Relaxed structures from a DFT study of interstitial H in amorphous In-Zn oxide (In:Zn = 1:1)

They can include metastable forms and reference structures, such as a clean host or a free molecule. Learned potentials proposed many of the starting structures, and made any amorphous part.

A periodic cell (HIn36O90Zn36, charge +1), relaxed in r2SCAN:
163
Lattice="12.7925 0 0 0 12.7925 0 0 0 12.7925" pbc="T T T"
Zn 8.977 0.719 0.002
O 4.873 1.505 0.149
O 3.382 8.179 0.218
Zn 9.276 9.755 0.152
O 3.026 4.178 0.412
O 8.547 5.959 0.467
In 12.572 0.974 0.637
O 1.872 1.375 0.666
Zn 4.832 3.369 0.706
O 11.384 6.486 0.669
In 6.727 6.906 0.707
O 11.895 3.065 0.846
In 0.201 8.115 0.765
O 8.611 2.676 0.881
O 7.478 8.99 0.881
In 5.681 12.516 0.957
Zn 12.714 4.942 1.082
O 3.824 11.605 1.058
O 10.57 0.691 1.211
O 1.343 6.472 1.228
O 1.394 10.102 1.222
O 7.67 0.004 1.353
In 3.36 9.636 1.933
Zn 9.81 6.185 1.999
O 9.65 10.201 1.954
In 2.576 0.078 2.228
Zn 7.406 1.846 2.228
In 10.335 2.729 2.23
Zn 2.35 3.39 2.203
O 5.845 2.991 2.447
O 0.495 12.613 2.392
In 9.571 12.206 2.52
O 6.068 6.584 2.646
O 12.314 8.695 2.595
O 0.785 4.398 2.821
In 7.706 9.509 2.909
O 5.401 9.741 2.941
O 8.982 7.65 3.003
In 0.296 10.563 3.036
O 10.089 4.636 3.074
Zn 1.996 6.121 3.053
Zn 10.536 8.826 3.07
O 5.632 0.011 3.305
O 2.899 1.83 3.313
O 8.895 1.334 3.401
O 3.483 4.729 3.386
O 3.119 7.97 3.395
In 5.576 4.806 3.533
O 2.799 11.241 3.621
O 11.316 11.687 3.815
Zn 12.461 0.513 4.045
O 11.575 2.192 3.977
In 5.194 7.938 4.048
In 4.805 1.742 4.102
O 8.386 11.235 4.057
Zn 4.76 11.123 4.318
Zn 0.035 3.677 4.435
Zn 7.139 12.553 4.612
Zn 10.067 4.94 4.948
O 7.132 8.594 4.885
Zn 9.86 1.795 4.983
Zn 8.895 7.652 4.981
O 10.348 9.094 5.024
O 0.852 9.655 4.99
O 5.478 3.425 5.167
O 1.622 6.198 5.161
O 4.955 6.254 5.285
In 2.323 8.121 5.445
In 10.117 11.143 5.448
In 3.17 4.727 5.476
O 0.822 0.148 5.626
O 3.926 0.432 5.719
O 1.613 3.297 5.718
In 2.136 11.251 5.671
Zn 2.287 1.494 5.806
O 9.092 3.359 5.821
O 3.738 9.691 5.764
O 6.006 11.299 5.869
O 11.81 4.442 5.977
Zn 12.048 9.034 5.992
O 7.239 0.997 6.109
O 9.555 6.359 6.086
O 10.357 0.429 6.284
In 7.081 3.107 6.593
Zn 0.263 5.846 6.605
In 7.131 9.713 6.667
O 11.642 10.798 6.966
O 8.682 11.016 7.038
Zn 12.196 0.266 7.073
O 12.386 7.564 7.147
In 5.457 0.085 7.221
In 5.449 6.259 7.317
In 10.529 3.385 7.422
O 3.82 4.682 7.453
O 3.094 7.528 7.472
In 8.669 0.307 7.613
Zn 0.907 3.218 7.606
O 7.042 4.954 7.568
O 1.97 10.668 7.74
O 5.905 8.444 7.799
O 2.345 1.69 7.861
In 10.526 6.943 7.869
In 3.836 9.487 7.923
O 5.649 2.198 7.959
O 12.112 2.177 8.087
O 9.388 8.638 8.252
Zn 10.174 10.439 8.346
O 8.834 2.355 8.423
O 0.973 5.052 8.39
Zn 0.186 10.608 8.437
O 4.359 11.567 8.531
O 10.128 5.024 8.559
In 3.8 2.886 8.708
O 0.394 12.564 8.748
O 6.934 12.698 8.843
In 2.514 12.592 8.902
In 2.87 5.975 8.961
In 8.219 4.89 9.313
O 5.02 6.269 9.437
O 9.719 12.317 9.377
O 11.623 10.269 9.739
In 6.356 1.695 9.963
In 6.024 7.998 9.971
O 4.311 1.236 10.073
In 12.682 1.25 10.055
Zn 9.504 1.584 10.057
Zn 0.209 5.737 10.144
O 11.45 6.869 10.068
Zn 8.875 8.506 10.074
O 4.036 9.205 10.061
O 3.475 4.213 10.283
O 7.932 6.752 10.28
O 7.329 9.667 10.387
O 6.839 3.72 10.484
Zn 4.467 11.103 10.548
In 7.837 11.734 10.524
Zn 11.862 8.64 10.648
O 1.681 1.986 10.668
O 2.077 6.629 10.816
Zn 5.229 4.898 10.868
Zn 10.976 11.66 10.988
O 2.642 11.828 10.978
O 11.036 1.779 11.116
Zn 2.551 8.506 11.139
O 7.949 1.072 11.166
O 9.611 4.419 11.233
Zn 1.961 3.699 11.545
O 0.2 4.538 11.648
In 10.067 6.437 11.744
O 10.046 8.561 11.665
O 0.687 9.043 11.682
In 3.154 0.956 11.843
Zn 11.295 3.573 11.804
O 5.929 11.513 11.786
O 12.622 12.364 11.816
O 5.65 7.909 12.045
O 9.333 11.498 12.016
Zn 1.182 10.963 12.16
Zn 6.42 9.717 12.271
In 7.872 4.078 12.409
H 4.333 8.089 12.64
O 5.904 4.91 12.744
Zn 2.682 6.103 12.702

A periodic cell (HIn36O90Zn36, charge +1), relaxed in HSE06:
163
Lattice="12.7925 0 0 0 12.7925 0 0 0 12.7925" pbc="T T T"
Zn 8.958 0.709 0.004
Zn 9.245 9.755 0.149
O 4.84 1.491 0.174
O 3.398 8.19 0.229
O 3.034 4.175 0.418
O 8.55 5.978 0.461
In 12.561 0.947 0.647
O 1.851 1.282 0.622
Zn 4.85 3.368 0.692
O 11.406 6.479 0.706
In 6.729 6.905 0.692
In 0.222 8.112 0.777
O 8.621 2.69 0.866
O 11.898 3.036 0.855
O 7.444 8.989 0.892
In 5.675 12.524 0.952
Zn 12.724 4.932 1.094
O 3.848 11.585 1.106
O 10.562 0.677 1.211
O 1.36 6.485 1.245
O 1.417 10.106 1.24
O 7.652 0.019 1.353
In 3.369 9.636 1.947
Zn 9.792 6.174 2.019
O 9.601 10.224 1.95
In 2.575 0.073 2.217
Zn 7.415 1.866 2.214
In 10.337 2.721 2.228
Zn 2.372 3.419 2.225
O 5.853 3.014 2.435
O 0.496 12.606 2.407
O 12.282 8.742 2.548
In 9.557 12.216 2.529
O 6.062 6.562 2.627
O 0.792 4.403 2.833
In 7.696 9.519 2.907
O 8.977 7.663 2.995
O 5.395 9.735 2.961
In 0.291 10.568 3.024
O 10.083 4.618 3.079
Zn 1.992 6.122 3.073
Zn 10.513 8.864 3.057
O 5.638 0.034 3.303
O 2.933 1.832 3.253
O 8.905 1.347 3.388
O 3.496 4.739 3.422
O 3.139 7.983 3.411
In 5.583 4.803 3.537
O 2.788 11.272 3.652
O 11.304 11.677 3.814
O 11.578 2.183 3.978
In 5.213 7.918 4.021
Zn 12.454 0.498 4.055
In 4.811 1.764 4.086
O 8.378 11.242 4.059
Zn 4.737 11.151 4.306
Zn 0.036 3.663 4.446
Zn 7.122 12.554 4.614
O 7.126 8.601 4.876
Zn 9.86 1.783 4.984
Zn 10.069 4.92 4.963
Zn 8.898 7.663 4.969
O 10.344 9.1 5.01
O 0.843 9.624 4.966
O 5.545 3.427 5.139
O 1.632 6.21 5.17
O 4.962 6.275 5.295
In 2.345 8.122 5.449
In 10.108 11.133 5.448
In 3.161 4.742 5.491
O 0.828 0.142 5.642
O 3.985 0.539 5.717
O 1.632 3.293 5.724
In 2.076 11.213 5.672
Zn 2.297 1.482 5.844
O 9.11 3.342 5.842
O 3.694 9.719 5.793
O 5.974 11.319 5.865
O 11.817 4.433 5.998
Zn 12.037 9.017 5.979
O 7.256 0.99 6.119
O 9.549 6.361 6.071
O 10.35 0.404 6.28
In 7.098 3.097 6.587
Zn 0.267 5.85 6.615
In 7.077 9.735 6.635
O 11.629 10.775 6.96
O 8.661 10.983 7.021
Zn 12.185 0.283 7.081
O 12.353 7.549 7.14
In 5.456 0.108 7.218
In 5.475 6.249 7.308
In 10.525 3.382 7.443
O 3.832 4.682 7.443
O 3.048 7.551 7.484
In 8.663 0.277 7.605
Zn 0.908 3.228 7.605
O 7.049 4.94 7.56
O 1.949 10.681 7.746
O 5.888 8.457 7.782
O 2.358 1.685 7.889
In 10.51 6.932 7.853
In 3.809 9.494 7.927
O 5.665 2.21 7.958
O 12.116 2.188 8.09
O 9.42 8.612 8.302
Zn 10.166 10.414 8.343
O 8.859 2.311 8.41
O 0.996 5.057 8.397
Zn 0.158 10.621 8.438
O 4.337 11.591 8.511
O 10.105 5.027 8.553
In 3.819 2.88 8.711
O 0.38 12.576 8.755
O 6.927 12.692 8.836
In 2.885 5.976 8.949
In 2.493 12.578 8.889
In 8.209 4.924 9.308
O 5.018 6.281 9.404
O 9.694 12.282 9.364
O 11.619 10.261 9.751
In 6.39 1.706 9.937
Zn 9.514 1.534 10.044
In 6.003 8.01 9.956
O 4.356 1.276 10.093
In 12.705 1.261 10.06
O 11.467 6.856 10.104
Zn 8.855 8.466 10.104
O 4.031 9.22 10.051
Zn 0.234 5.741 10.159
O 7.857 6.755 10.248
O 3.499 4.218 10.264
O 7.32 9.662 10.388
O 6.881 3.722 10.473
Zn 4.467 11.126 10.526
In 7.819 11.724 10.517
O 1.694 1.997 10.66
Zn 11.853 8.639 10.659
Zn 5.262 4.902 10.836
O 2.106 6.622 10.813
Zn 10.962 11.649 10.987
O 2.642 11.847 10.961
O 7.951 1.054 11.149
O 11.052 1.784 11.083
Zn 2.559 8.497 11.151
O 9.64 4.454 11.254
Zn 1.978 3.708 11.535
O 0.213 4.536 11.665
O 10.037 8.536 11.69
O 0.687 9.036 11.706
In 3.161 0.964 11.821
Zn 11.307 3.556 11.814
In 10.133 6.43 11.789
O 5.92 11.507 11.788
O 12.604 12.357 11.822
O 5.644 7.892 12.034
O 9.31 11.487 12.001
Zn 1.175 10.972 12.167
Zn 6.401 9.704 12.26
In 7.9 4.1 12.4
H 4.339 8.091 12.647
O 5.929 4.902 12.718
Zn 2.687 6.105 12.714

A periodic cell (HIn36O90Zn36, charge +1), relaxed in r2SCAN:
163
Lattice="12.7925 0 0 0 12.7925 0 0 0 12.7925" pbc="T T T"
O 5.016 1.524 0.038
Zn 9.316 9.687 0.173
O 2.957 3.975 0.312
O 8.522 5.924 0.465
In 12.557 0.94 0.597
O 1.828 1.301 0.576
Zn 4.83 3.367 0.673
O 11.378 6.439 0.66
In 6.667 6.85 0.716
O 11.922 3.084 0.841
In 0.206 8.111 0.764
O 8.635 2.651 0.853
O 7.556 8.865 0.89
O 3.784 11.832 1.017
In 5.745 12.543 0.982
O 1.414 6.498 1.131
O 10.573 0.669 1.189
O 1.335 10.154 1.236
O 7.735 0.002 1.339
Zn 12.53 4.985 1.361
In 3.349 9.806 1.929
Zn 9.741 6.159 2.004
O 9.637 10.162 1.972
Zn 7.412 1.878 2.205
In 10.345 2.684 2.207
Zn 2.348 3.539 2.178
In 2.522 0.179 2.286
O 5.893 3.123 2.385
O 0.471 12.624 2.407
In 9.556 12.173 2.5
O 12.263 8.667 2.565
O 6.02 6.77 2.668
O 0.802 4.511 2.88
In 7.654 9.441 2.917
O 5.441 9.869 2.9
O 10.205 4.617 3.038
Zn 2.133 6.334 2.991
In 0.216 10.555 3.024
O 8.963 7.59 3.052
O 3.11 8.072 3.121
Zn 10.497 8.77 3.091
O 5.738 0.196 3.211
O 2.925 1.972 3.202
O 3.514 4.818 3.334
O 8.88 1.322 3.409
In 5.617 4.979 3.529
O 2.943 11.367 3.676
O 11.279 11.702 3.817
In 4.848 1.951 3.976
O 11.598 2.154 3.955
O 8.349 11.232 4.045
Zn 12.486 0.475 4.096
In 4.958 8.127 4.156
Zn 4.874 11.341 4.157
Zn 0.067 3.62 4.413
Zn 7.226 12.69 4.538
Zn 10.118 4.902 4.928
O 7.084 8.583 4.886
O 0.823 9.739 4.902
Zn 9.884 1.769 4.979
Zn 8.832 7.64 5.034
O 10.295 9.102 5.03
O 5.63 3.555 5.095
O 1.649 6.289 5.146
O 4.929 6.309 5.259
In 3.158 4.811 5.423
In 10.059 11.151 5.438
O 0.937 0.088 5.62
O 4.1 0.786 5.566
O 1.638 3.322 5.663
O 3.775 9.403 5.684
In 2.27 11.162 5.74
Zn 2.335 1.506 5.782
O 9.143 3.349 5.818
O 5.975 11.369 5.772
In 1.993 8.158 5.949
Zn 12.015 9.097 5.922
O 11.819 4.346 5.971
O 9.663 6.357 6.04
O 7.285 1.024 6.106
O 10.347 0.41 6.291
In 7.128 3.153 6.55
Zn 0.258 5.744 6.499
In 7.055 9.779 6.585
Zn 12.248 0.119 7.02
O 12.5 7.552 6.985
O 11.632 10.83 6.952
In 5.414 0.153 7.097
O 8.652 10.986 7.051
In 5.422 6.291 7.288
In 10.567 3.285 7.434
O 3.857 4.663 7.389
O 7.058 4.996 7.547
O 1.762 9.83 7.451
In 8.632 0.278 7.623
Zn 0.921 3.147 7.571
O 3.258 7.389 7.563
O 3.756 11.676 7.706
O 2.385 1.773 7.815
In 10.629 6.901 7.825
O 5.94 8.485 7.809
In 3.879 9.459 7.903
O 5.741 2.21 7.959
O 12.152 2.032 8.059
O 0.983 5.003 8.297
O 9.524 8.59 8.255
Zn 10.19 10.426 8.327
O 8.864 2.31 8.439
Zn 0.251 10.454 8.403
O 10.175 4.973 8.517
In 3.899 2.911 8.591
O 0.593 12.386 8.656
O 6.814 12.604 8.805
In 2.894 5.872 8.965
In 2.63 0.018 9.079
In 8.251 4.872 9.274
O 5.062 6.211 9.447
O 9.68 12.271 9.375
O 11.653 10.239 9.713
In 12.635 0.996 9.993
O 4.303 1.148 10.027
In 6.349 1.647 9.962
Zn 0.149 5.62 9.992
O 11.469 6.827 10.018
In 6.02 7.969 9.969
Zn 8.908 8.466 10.033
O 4.047 9.2 9.987
Zn 9.529 1.548 10.08
O 3.491 4.117 10.246
O 7.999 6.707 10.297
O 7.36 9.602 10.394
O 6.879 3.679 10.462
In 7.77 11.676 10.504
O 1.722 1.617 10.562
Zn 11.874 8.595 10.615
O 2.028 6.609 10.734
Zn 5.255 4.86 10.856
Zn 10.904 11.528 10.991
O 2.632 11.719 11.034
O 7.944 0.999 11.132
O 11.103 1.777 11.079
Zn 2.51 8.435 11.068
O 9.677 4.383 11.235
Zn 4.207 10.647 11.349
Zn 1.999 3.321 11.401
O 0.374 4.411 11.468
In 10.037 6.411 11.728
O 10.086 8.527 11.651
O 0.674 9 11.676
Zn 11.402 3.575 11.781
O 12.541 12.29 11.783
In 3.263 0.774 11.95
O 5.932 11.403 11.909
O 5.626 7.86 12.038
O 9.278 11.426 12.007
Zn 1.11 10.924 12.17
Zn 6.561 9.627 12.297
In 7.895 4.053 12.379
Zn 2.145 5.633 12.412
H 4.381 8.492 12.517
O 5.913 4.878 12.713
O 3.588 9.124 12.672
Zn 8.987 0.681 12.763

A periodic cell (HIn36O90Zn36, charge +1), relaxed in HSE06:
163
Lattice="12.7925 0 0 0 12.7925 0 0 0 12.7925" pbc="T T T"
O 4.984 1.504 0.053
Zn 9.287 9.688 0.172
O 2.956 3.962 0.307
O 8.52 5.941 0.458
In 12.551 0.915 0.619
O 1.816 1.231 0.567
Zn 4.838 3.367 0.66
O 11.395 6.436 0.688
In 6.662 6.847 0.708
O 8.637 2.666 0.837
In 0.221 8.11 0.776
O 11.92 3.056 0.85
O 7.528 8.864 0.899
In 5.737 12.545 0.979
O 1.429 6.518 1.145
O 3.808 11.798 1.071
O 10.566 0.656 1.189
O 7.715 0.019 1.347
O 1.358 10.157 1.251
Zn 12.496 4.967 1.41
In 3.363 9.798 1.925
Zn 9.716 6.152 2.02
O 9.585 10.186 1.97
Zn 7.413 1.899 2.194
In 10.34 2.673 2.205
Zn 2.352 3.539 2.186
In 2.526 0.163 2.283
O 5.884 3.131 2.377
O 0.478 12.613 2.424
O 12.232 8.716 2.522
In 9.542 12.186 2.509
O 6.018 6.741 2.655
O 0.806 4.505 2.892
In 7.647 9.449 2.916
O 5.445 9.855 2.914
O 10.218 4.608 3.035
Zn 2.155 6.341 2.989
O 8.966 7.608 3.048
In 0.225 10.557 3.022
O 3.138 8.078 3.113
Zn 10.48 8.818 3.084
O 5.734 0.205 3.22
O 2.947 1.956 3.17
O 8.895 1.346 3.389
O 3.516 4.817 3.36
In 5.61 4.972 3.532
O 2.935 11.383 3.707
O 11.271 11.689 3.81
In 4.849 1.959 3.969
O 11.598 2.147 3.955
Zn 12.476 0.461 4.103
In 4.971 8.118 4.147
O 8.35 11.244 4.05
Zn 4.867 11.341 4.144
Zn 0.065 3.609 4.428
Zn 7.204 12.681 4.549
Zn 10.123 4.888 4.941
O 7.087 8.595 4.883
O 0.824 9.716 4.887
Zn 9.882 1.762 4.98
Zn 8.846 7.655 5.024
O 10.302 9.114 5.027
O 5.684 3.548 5.065
O 1.651 6.307 5.159
O 4.929 6.318 5.258
In 3.138 4.825 5.428
In 10.058 11.149 5.437
O 0.938 0.079 5.633
O 4.127 0.856 5.594
O 1.647 3.32 5.667
O 3.768 9.4 5.688
In 2.242 11.142 5.729
Zn 2.337 1.496 5.811
O 9.155 3.338 5.835
O 5.957 11.379 5.774
Zn 12.019 9.093 5.924
O 11.824 4.342 5.996
O 9.657 6.361 6.032
In 2.013 8.162 5.954
O 7.295 1.02 6.113
O 10.342 0.39 6.283
In 7.137 3.147 6.539
Zn 0.259 5.755 6.513
In 7.03 9.792 6.569
Zn 12.244 0.126 7.032
O 12.466 7.545 6.996
O 11.63 10.828 6.952
O 8.641 10.967 7.035
In 5.416 0.16 7.097
In 5.42 6.295 7.276
O 3.86 4.67 7.37
O 1.76 9.837 7.437
In 10.559 3.287 7.455
O 7.043 4.99 7.528
In 8.63 0.257 7.614
Zn 0.916 3.157 7.572
O 3.249 7.398 7.57
O 3.763 11.685 7.72
O 2.39 1.788 7.835
In 10.608 6.897 7.819
O 5.929 8.501 7.797
In 3.873 9.467 7.897
O 5.754 2.219 7.953
O 12.147 2.039 8.063
O 1.003 5.012 8.303
O 9.544 8.578 8.294
Zn 10.191 10.414 8.325
O 8.885 2.269 8.424
Zn 0.248 10.478 8.399
O 10.134 4.981 8.51
In 3.918 2.919 8.565
O 0.609 12.402 8.671
O 6.812 12.605 8.797
In 2.909 5.874 8.959
In 2.647 0.034 9.078
In 8.219 4.911 9.253
O 5.064 6.22 9.421
O 9.657 12.241 9.366
O 11.663 10.24 9.722
In 6.365 1.65 9.935
In 12.656 1.002 10.002
O 4.319 1.167 10.019
Zn 0.174 5.64 10
O 11.472 6.817 10.042
In 6.004 7.977 9.958
O 4.04 9.204 9.974
Zn 9.529 1.508 10.066
Zn 8.889 8.436 10.056
O 3.516 4.118 10.215
O 7.932 6.713 10.267
O 6.913 3.676 10.447
O 7.348 9.602 10.391
In 7.755 11.669 10.497
O 1.732 1.621 10.565
Zn 11.863 8.598 10.622
O 2.047 6.598 10.732
Zn 5.282 4.866 10.831
O 11.11 1.776 11.044
Zn 10.895 11.527 10.99
O 2.643 11.738 11.038
O 7.934 0.982 11.116
Zn 2.513 8.424 11.081
O 9.709 4.413 11.264
Zn 4.204 10.648 11.34
Zn 2.02 3.341 11.362
O 0.389 4.414 11.469
O 10.077 8.505 11.67
O 0.67 8.991 11.697
Zn 11.418 3.554 11.786
In 10.091 6.406 11.765
O 12.532 12.293 11.791
In 3.258 0.789 11.936
O 5.928 11.397 11.917
O 5.622 7.845 12.027
O 9.259 11.419 11.995
Zn 1.11 10.929 12.18
Zn 6.549 9.612 12.287
In 7.92 4.074 12.364
Zn 2.112 5.622 12.427
H 4.388 8.489 12.511
O 5.937 4.868 12.691
O 3.602 9.119 12.669
Zn 8.963 0.674 12.766

A periodic cell (HIn36O90Zn36, charge +1), relaxed in r2SCAN:
163
Lattice="12.7925 0 0 0 12.7925 0 0 0 12.7925" pbc="T T T"
O 5.012 1.52 0.063
Zn 9.324 9.698 0.181
O 2.955 3.975 0.31
O 8.528 5.923 0.479
In 12.556 0.945 0.597
O 1.827 1.314 0.597
Zn 4.827 3.368 0.678
O 11.391 6.441 0.674
In 6.678 6.854 0.711
O 11.912 3.085 0.845
In 0.202 8.107 0.772
O 8.628 2.653 0.866
O 7.561 8.877 0.899
O 3.776 11.826 1.037
In 5.737 12.536 1.008
O 1.466 6.537 1.134
O 10.573 0.675 1.191
O 1.342 10.153 1.256
Zn 12.507 4.972 1.372
O 7.734 12.789 1.352
Zn 9.743 6.165 2.017
In 3.335 9.806 1.982
O 9.665 10.171 1.976
Zn 7.411 1.87 2.217
In 10.34 2.689 2.218
Zn 2.344 3.514 2.169
In 2.52 0.176 2.301
O 5.887 3.108 2.394
O 0.466 12.634 2.412
In 9.567 12.186 2.511
O 12.281 8.661 2.581
O 6.008 6.748 2.656
O 0.804 4.511 2.872
In 7.685 9.469 2.914
O 5.429 9.853 2.893
O 10.227 4.63 3.048
Zn 2.115 6.288 2.987
In 0.204 10.568 3.026
O 8.969 7.607 3.052
Zn 10.517 8.772 3.104
O 5.733 0.166 3.235
O 2.925 1.968 3.219
O 3.507 4.81 3.339
O 3.057 8.085 3.317
O 8.892 1.334 3.411
In 5.608 4.953 3.531
O 2.933 11.365 3.695
O 11.286 11.713 3.827
In 4.848 1.922 3.993
O 11.598 2.175 3.968
O 8.369 11.236 4.048
Zn 12.485 0.496 4.099
In 5.057 8.108 4.139
Zn 4.859 11.294 4.215
Zn 0.053 3.657 4.432
Zn 7.22 12.667 4.564
Zn 10.108 4.91 4.943
O 7.109 8.615 4.888
O 0.846 9.751 4.889
Zn 9.884 1.767 4.992
Zn 8.854 7.659 5.032
O 10.344 9.088 5.045
O 5.616 3.537 5.105
O 1.623 6.277 5.146
O 4.947 6.303 5.247
In 3.147 4.805 5.428
In 10.082 11.133 5.448
O 0.925 0.112 5.629
O 4.08 0.756 5.581
In 2.201 8.194 5.618
O 1.627 3.327 5.667
O 3.893 9.493 5.673
Zn 2.332 1.523 5.798
O 9.142 3.348 5.826
In 2.263 11.213 5.778
O 6.013 11.382 5.792
O 11.819 4.388 5.993
Zn 12.086 9.079 5.962
O 7.286 1.029 6.114
O 9.56 6.328 6.062
O 10.351 0.405 6.295
Zn 0.257 5.818 6.541
In 7.125 3.152 6.559
In 7.062 9.777 6.623
Zn 12.242 0.124 7.033
O 11.646 10.828 6.957
In 5.413 0.152 7.115
O 12.385 7.546 7.068
O 8.666 10.989 7.053
In 5.415 6.303 7.287
In 10.564 3.3 7.442
O 3.851 4.67 7.386
O 1.77 9.833 7.4
O 3.279 7.39 7.464
In 8.637 0.277 7.628
Zn 0.911 3.168 7.574
O 7.03 4.987 7.566
O 3.757 11.682 7.735
O 2.379 1.789 7.829
In 10.544 6.901 7.832
O 5.934 8.488 7.825
In 3.84 9.443 7.904
O 5.731 2.206 7.966
O 12.148 2.043 8.066
O 0.984 5.017 8.307
O 9.458 8.603 8.271
Zn 10.199 10.412 8.329
O 8.862 2.308 8.446
Zn 0.274 10.441 8.394
O 10.145 4.973 8.539
In 3.897 2.927 8.599
O 0.598 12.384 8.661
O 6.818 12.605 8.815
In 2.883 5.913 8.932
In 2.631 0.032 9.098
In 8.225 4.871 9.29
O 9.686 12.271 9.384
O 5.038 6.226 9.45
O 11.667 10.231 9.707
In 12.63 0.993 9.993
O 4.298 1.164 10.048
In 6.345 1.647 9.97
Zn 0.144 5.634 9.994
In 6.006 7.977 9.979
O 4.022 9.195 10.001
Zn 9.529 1.549 10.086
O 11.446 6.816 10.054
Zn 8.891 8.467 10.065
O 3.476 4.138 10.241
O 7.975 6.707 10.316
O 7.344 9.61 10.413
O 6.859 3.68 10.476
In 7.77 11.68 10.514
O 1.714 1.613 10.581
Zn 11.871 8.589 10.615
O 2.019 6.618 10.722
Zn 5.235 4.872 10.863
Zn 10.908 11.523 10.984
O 7.943 1.003 11.142
O 11.105 1.78 11.083
Zn 2.502 8.434 11.103
O 2.631 11.723 11.055
O 9.669 4.378 11.251
Zn 1.998 3.329 11.386
Zn 4.197 10.64 11.371
O 0.374 4.423 11.478
In 10.041 6.407 11.74
O 10.082 8.527 11.665
O 0.665 9.004 11.692
Zn 11.401 3.578 11.781
O 12.54 12.287 11.791
O 5.92 11.409 11.925
In 3.26 0.779 11.97
O 9.282 11.43 12.011
O 5.621 7.869 12.051
Zn 1.11 10.926 12.185
Zn 6.554 9.637 12.312
In 7.888 4.051 12.389
Zn 2.127 5.631 12.405
H 4.378 8.489 12.557
O 5.909 4.884 12.721
O 3.582 9.112 12.722
Zn 8.983 0.681 12.772

A periodic cell (HIn36O90Zn36, charge +1), relaxed in HSE06:
163
Lattice="12.7925 0 0 0 12.7925 0 0 0 12.7925" pbc="T T T"
O 4.982 1.498 0.075
Zn 9.291 9.692 0.176
O 2.941 3.947 0.297
O 8.526 5.942 0.471
In 12.547 0.905 0.622
O 1.81 1.229 0.586
Zn 4.826 3.369 0.656
O 11.427 6.439 0.725
In 6.664 6.847 0.686
In 0.23 8.098 0.801
O 8.617 2.667 0.861
O 11.898 3.034 0.872
O 7.529 8.87 0.908
In 5.726 12.533 1.003
O 1.628 6.679 1.132
O 3.799 11.793 1.098
O 10.557 0.639 1.186
O 1.369 10.171 1.283
O 7.71 0.002 1.362
Zn 12.262 4.904 1.617
Zn 9.687 6.186 2.032
In 3.347 9.799 1.982
O 9.611 10.186 1.975
Zn 7.393 1.875 2.202
In 10.315 2.635 2.213
Zn 2.331 3.513 2.154
In 2.518 0.158 2.301
O 5.87 3.116 2.378
O 0.465 12.627 2.438
O 12.253 8.713 2.548
In 9.55 12.186 2.524
O 6.017 6.715 2.635
O 0.814 4.527 2.888
In 7.68 9.482 2.91
O 5.435 9.843 2.908
O 10.371 4.646 2.982
Zn 2.149 6.288 2.966
In 0.219 10.572 3.034
O 8.968 7.632 3.058
Zn 10.503 8.823 3.109
O 5.728 0.182 3.241
O 2.934 1.957 3.182
O 3.096 8.103 3.347
O 8.902 1.359 3.39
O 3.508 4.801 3.357
In 5.599 4.942 3.525
O 2.916 11.382 3.732
O 11.273 11.696 3.826
In 4.838 1.934 3.977
O 11.594 2.17 3.968
Zn 12.469 0.481 4.116
In 5.099 8.089 4.112
O 8.368 11.246 4.056
Zn 4.84 11.292 4.215
Zn 0.074 3.628 4.453
Zn 7.192 12.659 4.575
Zn 10.164 4.895 4.925
O 7.114 8.631 4.886
O 0.853 9.72 4.882
Zn 9.877 1.753 4.999
Zn 8.865 7.68 5.035
O 5.675 3.527 5.065
O 1.631 6.293 5.145
O 10.353 9.098 5.051
O 4.952 6.314 5.233
In 3.126 4.817 5.424
In 10.08 11.128 5.456
O 0.92 0.103 5.647
O 4.111 0.829 5.604
In 2.26 8.194 5.559
O 1.644 3.318 5.669
O 3.888 9.523 5.692
Zn 2.335 1.505 5.83
O 9.164 3.355 5.815
In 2.227 11.191 5.784
O 5.997 11.401 5.794
O 11.836 4.386 6.012
O 9.581 6.323 6.022
Zn 12.097 9.075 5.976
O 7.309 1.03 6.118
O 10.346 0.384 6.289
In 7.142 3.15 6.535
Zn 0.271 5.839 6.549
In 7.025 9.796 6.61
O 11.64 10.825 6.965
O 8.651 10.967 7.043
Zn 12.234 0.133 7.053
In 5.413 0.165 7.117
O 12.35 7.535 7.082
In 5.403 6.316 7.266
O 3.855 4.678 7.357
O 3.278 7.397 7.449
O 1.763 9.864 7.414
In 10.555 3.313 7.456
O 7.012 4.99 7.524
In 8.636 0.256 7.622
Zn 0.908 3.178 7.574
O 2.384 1.806 7.848
In 10.521 6.892 7.811
O 5.921 8.505 7.81
O 3.769 11.704 7.755
In 3.814 9.449 7.904
O 5.754 2.218 7.957
O 12.14 2.06 8.069
O 1.008 5.028 8.299
O 9.472 8.578 8.31
Zn 10.194 10.389 8.331
O 8.89 2.272 8.418
Zn 0.264 10.471 8.411
O 10.089 4.985 8.529
In 3.922 2.937 8.559
O 0.604 12.409 8.682
O 6.817 12.61 8.808
In 2.898 5.921 8.921
In 2.644 0.051 9.1
In 8.172 4.924 9.253
O 5.037 6.236 9.417
O 9.663 12.245 9.377
O 11.662 10.226 9.722
In 6.359 1.652 9.946
In 12.65 1.009 10.006
O 4.315 1.189 10.039
Zn 0.179 5.661 9.989
In 5.983 7.99 9.961
O 4.009 9.188 9.989
Zn 9.531 1.523 10.071
O 11.456 6.805 10.087
Zn 8.87 8.421 10.092
O 3.513 4.139 10.195
O 7.884 6.712 10.282
O 7.336 9.608 10.406
O 6.902 3.679 10.454
In 7.755 11.672 10.502
O 1.728 1.612 10.579
Zn 11.864 8.589 10.633
O 2.018 6.6 10.706
Zn 5.261 4.882 10.835
Zn 10.896 11.525 10.984
O 7.938 0.991 11.123
O 11.113 1.785 11.055
Zn 2.502 8.4 11.14
O 2.643 11.742 11.06
Zn 2.046 3.347 11.326
O 9.723 4.406 11.301
Zn 4.193 10.638 11.353
O 0.408 4.418 11.459
O 10.068 8.493 11.69
O 0.658 8.998 11.726
Zn 11.447 3.56 11.802
In 10.123 6.393 11.789
O 12.527 12.286 11.8
O 5.916 11.402 11.929
In 3.255 0.791 11.958
O 5.612 7.859 12.036
O 9.258 11.416 11.998
Zn 1.113 10.929 12.197
Zn 6.544 9.622 12.298
In 7.922 4.069 12.367
Zn 1.984 5.59 12.439
H 4.38 8.495 12.553
O 5.939 4.869 12.691
O 3.6 9.124 12.72
Zn 8.952 0.653 12.771
